Relaxed crystal structures

SrCuAl2Si (I4mm), relaxed in r2SCAN:
{"group": "I4mm", "cell": {"a": 4.171, "c": 10.94}, "sites": [["Sr", "2a", 0, 0, 0], ["Cu", "2a", 0, 0, 0.3776], ["Al", "4b", 0, 0.5, 0.2514], ["Si", "2a", 0, 0, 0.6021]]}

SrCu2GeAs (I4mm), relaxed in r2SCAN:
{"group": "I4mm", "cell": {"a": 4.227, "c": 10.358}, "sites": [["Sr", "2a", 0, 0, 0], ["Cu", "4b", 0, 0.5, 0.2516], ["Ge", "2a", 0, 0, 0.3704], ["As", "2a", 0, 0, 0.6191]]}

SrCu2Be3 (P6/mmm), relaxed in r2SCAN:
{"group": "P6/mmm", "cell": {"a": 5.207, "c": 3.633}, "sites": [["Sr", "1a", 0, 0, 0], ["Cu", "2c", "1/3", "2/3", 0], ["Be", "3g", 0.5, 0, 0.5]]}

SrCuSn3 (I4mm), relaxed in r2SCAN:
{"group": "I4mm", "cell": {"a": 4.871, "c": 10.915}, "sites": [["Sr", "2a", 0, 0, 0], ["Cu", "2a", 0, 0, 0.3502], ["Sn", "4b", 0, 0.5, 0.2501], ["Sn", "2a", 0, 0, 0.5855]]}

SrCuSn2Ge (I4mm), relaxed in r2SCAN:
{"group": "I4mm", "cell": {"a": 4.724, "c": 10.626}, "sites": [["Sr", "2a", 0, 0, 0], ["Cu", "2a", 0, 0, 0.3629], ["Sn", "4b", 0, 0.5, 0.2456], ["Ge", "2a", 0, 0, 0.5893]]}
